Relaxed structures: P6/mmm NbB2(10-11) on P-6m2 WC(10-10)

5 cells of NbB2(10-11) on 8 of WC(10-10), with [1-10-1] along [1-216]; the film is strained by +1.1% and −1.6% in the plane and +0.1% along its normal. The learned potential PET-MAD placed the film on the substrate, for up to three pairs of terminations. DFT then relaxed up to 6 Å on each side of the interface, with the rest of the substrate held and the rest of the film rigid, and the same atoms of each slab alone.

The interface (60 B, 40 C, 30 Nb and 40 W atoms), relaxed in r2SCAN+rVV10:
170
Lattice="5.6658 2.9049 0 -5.6658 8.7147 0 0 0 38.4" pbc="T T F"
W -0.002 2.905 7.477
W 2.83 2.905 7.477
W 5.663 2.905 7.477
W -2.835 5.809 7.477
W -0.002 5.809 7.477
W 2.831 5.809 7.477
W -2.835 8.714 7.477
W -0.002 8.714 7.477
C 1.413 1.452 8.203
C -1.42 4.357 8.203
C 1.413 4.357 8.203
C 4.246 4.357 8.203
C -4.253 7.262 8.203
C -1.42 7.262 8.203
C 1.413 7.262 8.203
C -1.42 10.167 8.203
W -0.002 1.452 9.908
W 2.831 1.452 9.908
W -0.001 4.357 9.908
W 2.831 4.357 9.908
W -2.834 7.262 9.908
W -0.001 7.262 9.908
W 2.831 7.262 9.908
W -0.001 10.167 9.908
C -1.421 2.905 10.764
C 1.411 2.905 10.764
C 4.244 2.905 10.764
C -1.421 5.81 10.764
C 1.411 5.81 10.764
C -4.254 8.715 10.764
C -1.422 8.715 10.764
C 1.411 8.715 10.764
W 0 0 12.438
W 0 2.905 12.438
W 2.833 2.905 12.438
W -2.833 5.81 12.438
W 0 5.81 12.438
W 2.833 5.81 12.438
W -2.833 8.715 12.438
W 0 8.715 12.438
C 1.416 1.452 13.277
C -1.416 4.357 13.277
C 1.416 4.357 13.277
C 4.249 4.357 13.277
C -4.249 7.262 13.277
C -1.416 7.262 13.277
C 1.416 7.262 13.277
C -1.416 10.167 13.277
W -0.003 1.452 14.946
W -2.833 4.366 14.948
W 0 4.362 14.945
W 2.828 4.36 14.942
W -2.833 7.269 14.958
W 0 7.267 14.958
W -2.836 10.163 14.956
W -0.001 10.17 14.954
C -1.422 2.908 15.761
C 1.406 2.907 15.78
C 4.241 2.903 15.78
C -1.408 5.825 15.798
C 1.418 5.822 15.793
C -4.257 8.724 15.803
C -1.422 8.721 15.815
C 1.421 8.716 15.79
W -0.02 2.915 17.447
W 2.81 2.914 17.441
W 5.638 2.9 17.44
W -2.828 5.83 17.448
W 2.854 5.81 17.423
W 0.014 5.812 17.489
W -2.843 8.719 17.514
W 0.016 8.736 17.457
C 4.185 4.334 18.113
C -1.388 4.358 18.117
C -4.269 7.249 18.12
C 1.435 4.385 18.199
C 1.343 1.493 18.312
C -1.369 7.3 18.313
C 1.472 7.314 18.32
C -1.45 10.206 18.288
B 0.37 1.921 19.671
B 2.375 7.621 19.734
B -2.042 7.713 19.739
B 1.344 4.746 19.752
B -0.91 10.544 19.768
Nb -0.988 3.974 20.213
Nb 3.586 4.005 20.23
Nb -4.376 6.882 20.236
Nb 0.109 6.939 20.194
Nb -3.181 9.851 20.198
B 0.131 0.251 20.444
B -2.185 6.047 20.481
B 2.411 6.029 20.473
B 1.287 3.181 20.596
B -0.974 8.973 20.583
B 2.344 2.781 21.94
B -1.091 5.666 21.886
B 3.469 5.674 21.894
B -4.467 8.579 21.869
B 0.069 8.582 21.935
Nb 2.301 7.761 22.246
Nb 0.051 1.951 22.261
Nb 1.161 4.853 22.27
Nb -2.231 7.755 22.278
Nb -1.085 10.684 22.266
B -1.124 4.037 22.622
B 3.422 4.045 22.641
B 0.015 6.933 22.6
B -4.514 6.95 22.64
B -3.376 9.844 22.607
B -0.051 3.642 23.992
B 4.48 3.645 24.005
B -3.458 6.546 24.005
B 1.077 6.547 23.994
B -2.316 9.448 23.994
Nb 2.193 2.828 24.369
Nb -1.203 5.733 24.357
Nb 3.307 5.741 24.365
Nb -4.606 8.644 24.362
Nb -0.087 8.64 24.369
B -0.088 2.002 24.697
B 1.045 4.907 24.697
B -2.354 7.812 24.697
B 2.178 7.812 24.697
B -1.221 10.717 24.697
B 0.956 1.619 26.089
B -2.444 4.524 26.089
B 2.089 4.524 26.089
B -1.311 7.428 26.089
B -0.177 10.333 26.089
Nb -0.205 3.707 26.435
Nb 4.327 3.707 26.435
Nb -3.605 6.612 26.435
Nb 0.928 6.612 26.435
Nb -2.472 9.517 26.435
B 2.035 2.886 26.786
B -1.365 5.791 26.786
B 3.168 5.791 26.786
B -4.764 8.696 26.786
B -0.232 8.696 26.786
B -1.441 2.5 28.181
B 3.091 2.5 28.181
B -0.308 5.405 28.181
B -3.708 8.31 28.181
B 0.825 8.31 28.181
Nb 0.804 1.68 28.51
Nb -2.596 4.585 28.51
Nb 1.937 4.585 28.51
Nb -1.463 7.49 28.51
Nb -0.329 10.395 28.51
B -0.337 3.758 28.872
B 4.196 3.758 28.872
B -3.736 6.663 28.872
B 0.796 6.663 28.872
B -2.603 9.568 28.872
Nb -1.587 2.56 30.51
Nb 2.946 2.56 30.51
B 0.688 3.382 30.506
B 5.221 3.382 30.506
Nb -0.454 5.465 30.51
B -2.711 6.287 30.506
B 1.821 6.287 30.506
Nb -3.853 8.37 30.51
Nb 0.679 8.37 30.51
B -1.578 9.192 30.506
B 0.708 1.712 30.908
B -2.691 4.617 30.908
B 1.842 4.617 30.908
B -1.558 7.522 30.908
B -0.425 10.426 30.908

The strained slab of P6/mmm NbB2(10-11) alone (60 B and 30 Nb atoms), relaxed in r2SCAN+rVV10:
90
Lattice="5.6658 2.9049 0 -5.6658 8.7147 0 0 0 25.6" pbc="T T F"
B 0.076 1.988 7.286
B 1.209 4.893 7.286
B -2.19 7.798 7.286
B 2.342 7.798 7.286
B -1.057 10.703 7.286
B 0.075 0.324 7.633
B 1.208 3.229 7.633
B -2.191 6.134 7.632
B 2.341 6.134 7.633
B -1.058 9.039 7.633
Nb -1.061 4.05 7.688
Nb 3.471 4.05 7.688
Nb -4.461 6.955 7.688
Nb 0.072 6.955 7.688
Nb -3.328 9.86 7.688
B 2.243 2.846 9.315
B -1.156 5.751 9.315
B 3.377 5.751 9.315
B -4.556 8.656 9.315
B -0.023 8.656 9.315
Nb -0.028 2.023 9.694
Nb 1.106 4.928 9.694
Nb -2.294 7.833 9.694
Nb 2.239 7.833 9.694
Nb -1.161 10.738 9.694
B 2.225 1.199 10.007
B -1.174 4.104 10.007
B 3.358 4.104 10.007
B -0.041 7.009 10.007
B 1.092 9.914 10.007
B -0.105 3.705 11.403
B 4.428 3.705 11.403
B -3.504 6.61 11.403
B 1.028 6.611 11.403
B -2.371 9.515 11.403
Nb 2.146 2.89 11.767
Nb -1.253 5.795 11.767
Nb 3.279 5.795 11.767
Nb -4.653 8.7 11.767
Nb -0.12 8.7 11.767
B -0.138 2.062 12.104
B 0.995 4.967 12.104
B -2.405 7.872 12.104
B 2.128 7.872 12.104
B -1.272 10.777 12.104
B 0.905 1.679 13.496
B -2.494 4.583 13.496
B 2.038 4.583 13.496
B -1.361 7.488 13.496
B -0.228 10.393 13.496
Nb -0.256 3.767 13.842
Nb 4.277 3.767 13.842
Nb -3.655 6.672 13.842
Nb 0.877 6.672 13.842
Nb -2.522 9.577 13.842
B 1.984 2.946 14.193
B -1.415 5.851 14.193
B 3.117 5.851 14.193
B -4.815 8.756 14.193
B -0.282 8.756 14.193
B -1.492 2.56 15.588
B 3.041 2.56 15.588
B -0.359 5.465 15.588
B -3.758 8.37 15.588
B 0.774 8.37 15.588
Nb 0.753 1.74 15.917
Nb -2.646 4.645 15.917
Nb 1.886 4.645 15.917
Nb -1.513 7.55 15.917
Nb -0.38 10.455 15.917
B -0.387 3.818 16.279
B 4.145 3.818 16.279
B -3.787 6.723 16.279
B 0.746 6.723 16.279
B -2.654 9.627 16.279
Nb -1.637 2.62 17.917
Nb 2.895 2.62 17.917
B 0.638 3.442 17.913
B 5.17 3.442 17.913
Nb -0.504 5.525 17.917
B -2.762 6.347 17.913
B 1.771 6.347 17.913
Nb -3.904 8.43 17.917
Nb 0.629 8.43 17.917
B -1.629 9.252 17.913
B 0.658 1.772 18.315
B -2.742 4.676 18.315
B 1.791 4.676 18.315
B -1.608 7.581 18.315
B -0.475 10.486 18.315
